Relaxed surfaces of Ni17Sn4Se4Ag (P4mm)

Miller indices refer to the conventional cell with roughly a = 3.7 Å, c = 26.2 Å. A slab's termination, or an adsorbate's site, needn't be the most stable one. Unless it was free, the lattice is the bulk crystal's, which may come from another functional.

A (001) slab (1 Ag, 17 Ni, 4 Se and 4 Sn atoms, net moment 0.8 μB), relaxed in r2SCAN with the first 15 atoms held:
26
Lattice="3.7193 0 0 0 3.7193 0 0 0 38.1565" pbc="T T F"
Ni 1.86 0 12.231
Ni 0 1.86 12.231
Ni 0 0 14.007
Sn 1.86 1.86 14.092
Ni 1.86 0 15.904
Ni 0 1.86 15.904
Se 0 0 17.403
Ni 1.86 1.86 17.711
Se 1.86 1.86 19.988
Ni 1.86 0 21.374
Ni 0 1.86 21.374
Sn 0 0 23.192
Ni 1.86 1.86 23.244
Ni 1.86 0 25.034
Ni 0 1.86 25.034
Se 0 0 7.185
Ni 1.86 0 8.572
Ni 0 1.86 8.572
Ni 0 0 10.431
Sn 1.86 1.86 10.399
Ni 1.86 1.86 26.835
Sn 0 0 26.867
Ni 1.86 0 28.677
Ni 0 1.86 28.677
Se 1.86 1.86 30.251
Ag 0 0 30.802

A (101) slab (3 Ag, 51 Ni, 12 Se and 12 Sn atoms, net moment 1.5 μB), relaxed in r2SCAN with the first 26 atoms held:
78
Lattice="3.7193 0 0 0 26.6103 0 0 0 24.8935" pbc="T T F"
Ni 1.86 8.579 10.883
Ni 0 22.26 10.936
Sn 0 10.379 11.137
Sn 1.86 24.071 11.192
Ni 1.86 12.203 11.394
Ni 0 25.877 11.446
Sn 1.86 1.108 11.706
Sn 0 14.017 11.65
Ni 1.86 15.816 11.904
Ni 0 2.902 11.96
Ni 1.86 4.692 12.212
Ag 0 18.068 12.222
Se 1.86 6.947 12.531
Se 0 20.635 12.585
Ni 0 8.319 12.724
Ni 1.86 22 12.777
Ni 1.86 10.17 12.986
Ni 0 23.827 13.035
Ni 0 11.943 13.236
Ni 1.86 25.617 13.288
Ni 0 0.765 13.536
Ni 1.86 13.722 13.487
Ni 0 15.556 13.746
Ni 1.86 2.643 13.801
Se 0 4.128 14.011
Se 1.86 17.004 13.95
Ag 0 17.202 6.891
Ni 1.86 9.318 7.443
Sn 0 10.988 7.365
Sn 1.86 24.778 7.379
Ni 0 23.126 7.45
Sn 0 14.441 7.764
Sn 1.86 1.687 7.911
Ni 1.86 12.682 7.908
Ni 0 26.449 7.951
Ni 1.86 16.039 8.24
Ni 0 3.345 8.529
Se 1.86 7.443 8.783
Se 0 21.276 8.799
Ni 1.86 5.172 8.989
Ni 0 8.834 9.044
Ni 1.86 22.632 9.059
Ni 1.86 10.712 9.385
Ni 0 24.453 9.424
Ni 0 12.461 9.583
Ni 1.86 26.174 9.622
Ni 1.86 14.183 9.839
Ni 0 1.287 9.893
Ni 0 16.029 10.036
Se 1.86 17.444 10.047
Ni 1.86 3.072 10.162
Se 0 4.706 10.414
Ni 1.86 7.991 14.583
Ni 0 21.668 14.656
Sn 0 9.839 14.785
Sn 1.86 23.512 14.845
Ni 1.86 11.686 15.041
Ni 0 25.343 15.093
Sn 1.86 0.58 15.325
Sn 0 13.529 15.313
Ni 0 2.406 15.604
Ni 1.86 15.429 15.633
Ni 1.86 4.154 16.241
Ni 0 7.829 16.321
Ag 0 17.543 16.296
Ni 1.86 21.555 16.441
Se 1.86 6.54 16.458
Ni 1.86 9.687 16.517
Se 0 20.262 16.552
Ni 0 23.363 16.589
Ni 0 11.435 16.761
Ni 1.86 25.122 16.81
Ni 0 0.215 17.053
Ni 1.86 13.151 17.053
Ni 0 15.127 17.25
Ni 1.86 1.955 17.399
Se 0 3.295 17.793
Se 1.86 14.963 18.459

A (103) slab (3 Ag, 51 Ni, 12 Se and 12 Sn atoms, net moment 4.4 μB), relaxed in r2SCAN with the first 30 atoms held:
78
Lattice="3.7193 0 0 0 28.6142 0 0 0 24.5345" pbc="T T F"
Ni 0 11.107 10.34
Ni 1.86 25.756 10.485
Ni 1.86 7.011 10.625
Ni 0 21.668 10.773
Ni 1.86 2.913 10.909
Ag 0 17.286 10.937
Ni 1.86 12.761 11.04
Ni 0 27.392 11.177
Sn 0 8.685 11.334
Sn 1.86 23.352 11.486
Se 1.86 5.01 11.797
Ni 0 14.467 11.762
Ni 1.86 0.524 11.917
Se 0 19.673 11.948
Ni 1.86 10.382 12.052
Ni 0 25.031 12.197
Ni 0 6.286 12.337
Se 1.86 15.813 12.333
Se 0 1.905 12.502
Ni 1.86 20.943 12.485
Sn 0 12.069 12.767
Sn 1.86 26.744 12.923
Ni 1.86 8.008 13.066
Ni 0 22.642 13.205
Ni 1.86 13.741 13.475
Ni 0 28.413 13.629
Ni 0 9.656 13.765
Ni 1.86 24.306 13.91
Ni 1.86 5.561 14.05
Ni 0 20.217 14.198
Se 1.86 16.618 7.435
Ni 1.86 8.741 7.459
Ni 0 23.306 7.619
Sn 0 10.357 7.779
Ni 1.86 14.355 7.887
Ni 0 0.595 8.047
Se 0 3.106 7.96
Sn 1.86 24.939 7.951
Se 1.86 6.59 8.276
Ag 0 18.587 8.444
Se 0 21.165 8.486
Ni 0 16.003 8.612
Ni 1.86 2.051 8.757
Ni 1.86 11.779 8.758
Ni 0 7.855 8.892
Ni 0 26.41 8.901
Ni 1.86 4.434 9.103
Ni 1.86 22.443 9.061
Sn 0 13.485 9.265
Sn 1.86 28.144 9.352
Ni 1.86 9.51 9.715
Ni 0 24.137 9.856
Ni 1.86 15.253 10.134
Ni 0 1.281 10.311
Ni 1.86 11.235 14.412
Ni 1.86 1.544 14.471
Ag 0 15.957 14.581
Ni 0 25.905 14.563
Sn 0 7.249 14.677
Sn 1.86 21.924 14.827
Ni 0 12.998 15.178
Ni 1.86 27.701 15.287
Se 1.86 3.694 15.485
Ni 1.86 8.951 15.496
Ni 0 23.641 15.647
Ni 0 4.957 15.745
Se 0 18.391 15.723
Se 0 0.521 15.875
Se 1.86 14.266 15.886
Ni 1.86 19.663 15.928
Ni 1.86 6.588 16.329
Sn 0 10.473 16.381
Ni 0 21.291 16.478
Sn 1.86 25.25 16.497
Ni 1.86 12.115 16.601
Ni 0 26.967 16.682
Ni 0 8 17.01
Ni 1.86 22.765 17.146

A (102) slab (3 Ag, 51 Ni, 12 Se and 12 Sn atoms, net moment 0.8 μB), relaxed in r2SCAN with the first 36 atoms held:
78
Lattice="3.7193 0 0 0 27.379 0 0 0 27.4182" pbc="T T F"
Sn 1.86 22.132 11.277
Se 0 1.991 11.387
Ag 0 16.045 11.49
Ni 0 9.839 11.671
Ni 0 23.887 11.772
Ni 1.86 11.569 12.159
Se 0 18.54 12.195
Sn 1.86 25.677 12.277
Ni 1.86 5.812 12.466
Ni 1.86 19.866 12.569
Ni 0 13.351 12.662
Ni 0 0.042 12.77
Sn 0 7.561 12.96
Se 1.86 14.758 13.059
Ni 0 21.642 13.071
Ni 1.86 1.781 13.261
Ni 1.86 9.334 13.46
Ni 1.86 23.382 13.562
Se 1.86 3.973 13.879
Sn 0 11.097 13.958
Ni 0 25.091 14.044
Ni 0 5.307 14.256
Ni 0 19.361 14.359
Ni 1.86 12.846 14.452
Ni 1.86 26.916 14.559
Ni 1.86 7.106 14.764
Sn 1.86 21.122 14.856
Se 0 0.98 14.967
Ag 0 15.034 15.07
Ni 0 8.829 15.25
Ni 0 22.876 15.351
Ni 1.86 10.558 15.738
Se 0 17.529 15.774
Sn 1.86 24.667 15.857
Ni 1.86 4.801 16.045
Ni 1.86 18.856 16.149
Ni 0 21.74 7.418
Sn 1.86 23.372 7.571
Ni 0 24.923 8.376
Se 0 19.721 8.486
Sn 1.86 26.734 8.564
Ni 1.86 21.025 8.944
Ni 1.86 7.029 9.153
Sn 0 8.703 9.287
Ni 0 0.897 9.358
Ni 0 22.759 9.572
Ni 1.86 24.424 10.002
Ni 1.86 2.7 10.106
Ni 1.86 10.327 10.059
Se 1.86 4.984 10.229
Sn 0 12.16 10.255
Ni 0 26.086 10.5
Ni 0 6.334 10.671
Ni 0 20.382 10.725
Ni 1.86 0.443 10.983
Ni 1.86 13.746 10.998
Ni 1.86 8.156 11.256
Ni 0 12.372 16.266
Ni 0 26.446 16.324
Sn 0 6.547 16.498
Ni 0 20.692 16.547
Se 1.86 13.672 16.886
Ni 1.86 8.306 16.969
Ni 1.86 22.411 17.028
Ni 1.86 0.742 17.166
Sn 0 10.049 17.52
Ni 0 24.085 17.5
Se 1.86 3.083 17.695
Ni 0 4.366 17.763
Ni 1.86 11.709 18.144
Ni 1.86 25.804 18.063
Ni 1.86 6.153 18.218
Se 0 27.084 18.601
Ni 0 7.777 18.686
Ag 0 13.274 19.14
Ni 1.86 9.259 19.219
Ni 0 10.861 19.915
Se 1.86 10.549 21.093

A (112) slab (4 Ag, 68 Ni, 16 Se and 16 Sn atoms, net moment 9.4 μB), relaxed in r2SCAN with the first 36 atoms held:
104
Lattice="5.2599 0 0 0 26.869 0 0 0 24.3631" pbc="T T F"
Se 0 6.108 10.37
Se 0 19.921 10.446
Ni 1.315 14.891 10.782
Ni 3.945 14.891 10.782
Ni 1.315 1.845 10.86
Ni 3.945 1.845 10.86
Sn 2.63 9.249 10.997
Ni 0 9.3 11.007
Ni 0 23.083 11.077
Sn 2.63 23.067 11.074
Ni 0 12.818 11.709
Sn 2.63 12.852 11.716
Ni 0 26.597 11.778
Sn 2.63 26.679 11.795
Ni 1.315 7.209 11.931
Ni 3.945 7.209 11.931
Ni 1.315 21.016 12.005
Ni 3.945 21.016 12.005
Se 0 3.058 12.443
Se 0 16.068 12.358
Ni 2.63 3.36 12.503
Ag 2.63 16.864 12.517
Ni 1.315 10.799 12.647
Ni 3.945 10.799 12.647
Ni 1.315 24.598 12.72
Ni 3.945 24.598 12.72
Se 2.63 5.593 12.949
Se 2.63 19.406 13.025
Ni 1.315 1.33 13.439
Ni 3.945 1.33 13.439
Ni 1.315 14.376 13.361
Ni 3.945 14.376 13.361
Sn 0 8.735 13.576
Ni 2.63 8.785 13.586
Sn 0 22.553 13.653
Ni 2.63 22.568 13.656
Se 0 15.014 6.276
Ag 2.63 13.755 6.526
Se 0 3.963 7.436
Se 2.63 21.348 7.599
Se 2.63 6.867 7.684
Ni 1.407 11.718 7.745
Ni 3.853 11.718 7.745
Ni 2.63 4.536 7.817
Ni 1.433 25.536 7.849
Ni 3.826 25.536 7.849
Ni 1.254 15.36 8.163
Ni 4.006 15.36 8.163
Sn 0 9.662 8.264
Ni 1.391 2.347 8.376
Ni 3.869 2.347 8.376
Sn 0 23.516 8.379
Ni 2.63 9.727 8.502
Ni 2.63 23.494 8.501
Sn 0 0.353 9.112
Sn 0 13.356 9.126
Ni 2.63 0.3 9.214
Ni 2.63 13.322 9.171
Ni 1.307 7.734 9.342
Ni 3.953 7.734 9.342
Ni 1.293 21.55 9.434
Ni 3.967 21.55 9.434
Ag 0 17.39 9.481
Se 2.63 16.536 9.556
Ni 0 3.881 9.833
Se 2.63 3.608 10.013
Ni 1.284 11.272 10.115
Ni 3.975 11.272 10.115
Ni 1.291 25.1 10.183
Ni 3.969 25.1 10.183
Sn 0 12.335 14.245
Ni 2.63 12.291 14.245
Sn 0 26.147 14.302
Ni 2.63 26.101 14.323
Ni 1.326 6.691 14.51
Ni 3.934 6.691 14.51
Ni 1.321 20.489 14.587
Ni 3.939 20.489 14.587
Se 2.63 2.471 15.092
Ni 0 2.756 15.088
Ni 1.341 10.31 15.213
Ni 3.919 10.31 15.213
Se 2.63 15.433 15.175
Ni 1.341 24.124 15.299
Ni 3.919 24.124 15.299
Se 0 5.01 15.66
Se 0 18.791 15.756
Ni 1.265 0.771 15.936
Ni 3.995 0.771 15.936
Ni 1.269 13.757 15.916
Ni 3.991 13.757 15.916
Ag 0 16.097 15.855
Ni 0 8.322 16.071
Ni 0 22.122 16.138
Sn 2.63 8.426 16.303
Sn 2.63 22.241 16.377
Ni 0 11.757 16.734
Ni 0 25.623 16.775
Ni 1.361 6.36 16.878
Ni 3.899 6.36 16.878
Sn 2.63 11.867 16.95
Ni 1.358 20.169 16.947
Ni 3.902 20.169 16.947
Sn 2.63 25.743 16.993

A (112) slab (4 Ag, 68 Ni, 16 Se and 16 Sn atoms, net moment 4.2 μB), relaxed in r2SCAN with the first 38 atoms held:
104
Lattice="5.2599 0 0 0 26.869 0 0 0 24.3795" pbc="T T F"
Ni 2.63 13.333 10.706
Sn 0 13.367 10.713
Ni 2.63 0.243 10.775
Sn 0 0.325 10.791
Ni 1.315 7.724 10.927
Ni 3.945 7.724 10.927
Ni 1.315 21.531 11.002
Ni 3.945 21.531 11.002
Se 2.63 3.573 11.44
Se 2.63 16.583 11.355
Ni 0 3.874 11.5
Ag 0 17.379 11.514
Ni 1.315 11.313 11.644
Ni 3.945 11.313 11.644
Ni 1.315 25.113 11.717
Ni 3.945 25.113 11.717
Se 0 6.108 11.946
Se 0 19.921 12.021
Ni 1.315 1.845 12.436
Ni 3.945 1.845 12.436
Ni 1.315 14.891 12.358
Ni 3.945 14.891 12.358
Sn 2.63 9.249 12.573
Ni 0 9.3 12.583
Sn 2.63 23.067 12.649
Ni 0 23.083 12.652
Ni 0 12.818 13.285
Sn 2.63 12.852 13.292
Ni 0 26.597 13.354
Sn 2.63 26.679 13.37
Ni 1.315 7.209 13.506
Ni 3.945 7.209 13.506
Ni 1.315 21.016 13.581
Ni 3.945 21.016 13.581
Se 0 16.068 13.934
Se 0 3.058 14.019
Ni 2.63 3.36 14.079
Ag 2.63 16.864 14.093
Sn 2.63 10.215 7.351
Ni 1.348 15.773 7.441
Ni 3.912 15.773 7.441
Sn 2.63 24.048 7.421
Ni 1.337 2.762 7.576
Ni 3.923 2.762 7.576
Ni 0 10.331 7.573
Ni 0 24.148 7.628
Sn 2.63 0.65 8.038
Sn 2.63 13.692 7.992
Ni 0 13.82 8.23
Ni 0 0.747 8.28
Ni 1.27 8.335 8.4
Ni 3.99 8.335 8.4
Ag 2.63 17.966 8.359
Se 0 17.259 8.495
Ni 1.272 22.161 8.461
Ni 3.988 22.161 8.461
Se 0 4.14 8.87
Ni 2.63 4.38 9.008
Ni 1.338 11.803 9.066
Ni 3.922 11.803 9.066
Ni 1.338 25.612 9.139
Ni 3.921 25.612 9.139
Se 2.63 6.684 9.235
Se 2.63 20.509 9.286
Ni 1.311 15.438 9.795
Ni 3.949 15.438 9.795
Ni 1.34 2.329 9.896
Ni 3.92 2.329 9.896
Sn 0 9.768 10.052
Ni 2.63 9.832 10.06
Sn 0 23.581 10.121
Ni 2.63 23.628 10.13
Ni 1.291 10.821 14.177
Ni 3.969 10.821 14.177
Ni 1.275 24.594 14.254
Ni 3.984 24.594 14.254
Se 2.63 5.603 14.495
Se 2.63 19.383 14.538
Ni 1.289 1.278 15.031
Ni 3.971 1.278 15.031
Ni 1.314 14.458 14.972
Ni 3.946 14.458 14.972
Ni 2.63 8.755 15.138
Ni 2.63 22.499 15.221
Sn 0 8.701 15.264
Sn 0 22.446 15.354
Ni 2.63 26.11 15.822
Ni 2.63 12.463 15.87
Ni 1.335 6.671 16.014
Ni 3.925 6.671 16.014
Sn 0 12.437 15.953
Ni 1.311 20.361 16.081
Ni 3.949 20.361 16.081
Sn 0 26.239 16.118
Se 2.63 2.6 16.398
Ni 0 3.171 16.354
Ni 1.434 10.409 16.503
Ni 3.826 10.409 16.503
Ag 0 16.39 16.634
Ni 1.417 24.16 16.577
Ni 3.843 24.16 16.577
Se 2.63 14.602 16.875
Se 0 5.299 17.234
Se 0 18.926 17.26

A (111) slab (4 Ag, 68 Ni, 16 Se and 16 Sn atoms, net moment 5 μB), relaxed in r2SCAN with the first 56 atoms held:
104
Lattice="5.2599 0 0 2.63 26.48 0 0 0 28.3928" pbc="T T F"
Ni 3.945 16.024 11.451
Ni 6.575 16.024 11.451
Se 5.26 4.67 11.639
Ni 2.63 4.976 11.67
Se 2.63 7.242 11.896
Ni 3.945 22.239 12.071
Ni 6.575 22.239 12.071
Sn 5.26 10.43 12.214
Ni 2.63 10.482 12.219
Ni 3.945 25.873 12.434
Ni 6.575 25.873 12.434
Ni 2.63 14.051 12.575
Sn 5.26 14.086 12.579
Ni 1.315 3.047 12.799
Ni 3.945 3.047 12.799
Se 2.63 17.349 12.905
Ag 5.26 18.157 12.985
Se 5.26 20.736 13.243
Ni 1.315 8.491 13.342
Ni 3.945 8.491 13.342
Sn 2.63 23.929 13.561
Ni 5.26 23.944 13.563
Ni 1.315 12.133 13.705
Ni 3.945 12.133 13.705
Ni 2.63 1.03 13.919
Sn 5.26 1.114 13.927
Ni 3.945 15.763 14.068
Ni 6.575 15.763 14.068
Se 2.63 4.409 14.256
Ni 5.26 4.715 14.287
Se 5.26 6.981 14.513
Ni 3.945 21.977 14.688
Ni 6.575 21.977 14.688
Sn 2.63 10.169 14.831
Ni 5.26 10.22 14.836
Ni 3.945 25.612 15.051
Ni 6.575 25.612 15.051
Sn 2.63 13.825 15.196
Ni 5.26 13.79 15.192
Ni 1.315 2.786 15.416
Ni 3.945 2.786 15.416
Se 5.26 17.087 15.522
Ag 2.63 17.895 15.602
Se 2.63 20.475 15.86
Ni 1.315 8.229 15.959
Ni 3.945 8.229 15.959
Ni 2.63 23.683 16.18
Sn 5.26 23.667 16.178
Ni 1.315 11.871 16.322
Ni 3.945 11.871 16.322
Ni 5.26 0.769 16.536
Sn 2.63 0.852 16.544
Ni 3.945 15.502 16.685
Ni 6.575 15.502 16.685
Se 5.26 4.148 16.873
Ni 2.63 4.454 16.904
Ni 3.983 26.452 7.574
Ni 6.537 26.452 7.574
Sn 2.63 24.329 8.104
Ni 5.26 24.576 8.447
Sn 5.26 1.914 8.6
Ni 2.63 1.598 8.838
Ni 3.881 16.075 9.094
Ni 6.639 16.075 9.094
Ni 3.961 22.655 9.457
Ni 6.559 22.655 9.457
Sn 2.63 13.984 9.768
Ag 2.63 18.381 9.853
Ni 3.873 26.157 9.878
Ni 6.647 26.157 9.878
Se 5.26 17.67 9.968
Ni 5.26 14.255 10.072
Ni 1.355 3.282 10.283
Ni 3.905 3.282 10.283
Se 2.63 21.052 10.452
Ni 2.63 24.247 10.964
Sn 5.26 24.189 10.973
Ni 1.339 12.376 11.216
Ni 3.921 12.376 11.216
Ni 5.26 1.316 11.317
Sn 2.63 1.352 11.355
Se 2.63 6.748 17.139
Ni 3.982 21.676 17.205
Ni 6.538 21.676 17.205
Sn 5.26 9.906 17.419
Ni 2.63 9.948 17.461
Ni 2.63 13.616 17.813
Ni 1.26 2.467 17.932
Ni 4 2.467 17.932
Sn 5.26 13.605 17.912
Ag 5.26 17.745 18.124
Se 2.63 15.9 18.548
Se 5.26 20.329 18.535
Ni 1.338 8.02 18.588
Ni 3.922 8.02 18.588
Ni 1.361 11.642 18.785
Ni 3.899 11.642 18.785
Ni 5.26 4.263 19.226
Se 2.63 3.752 19.291
Se 5.26 6.497 19.91
Ni 5.26 9.806 19.946
Sn 2.63 10.076 20.285
Ni 1.398 7.991 20.951
Ni 3.862 7.991 20.951
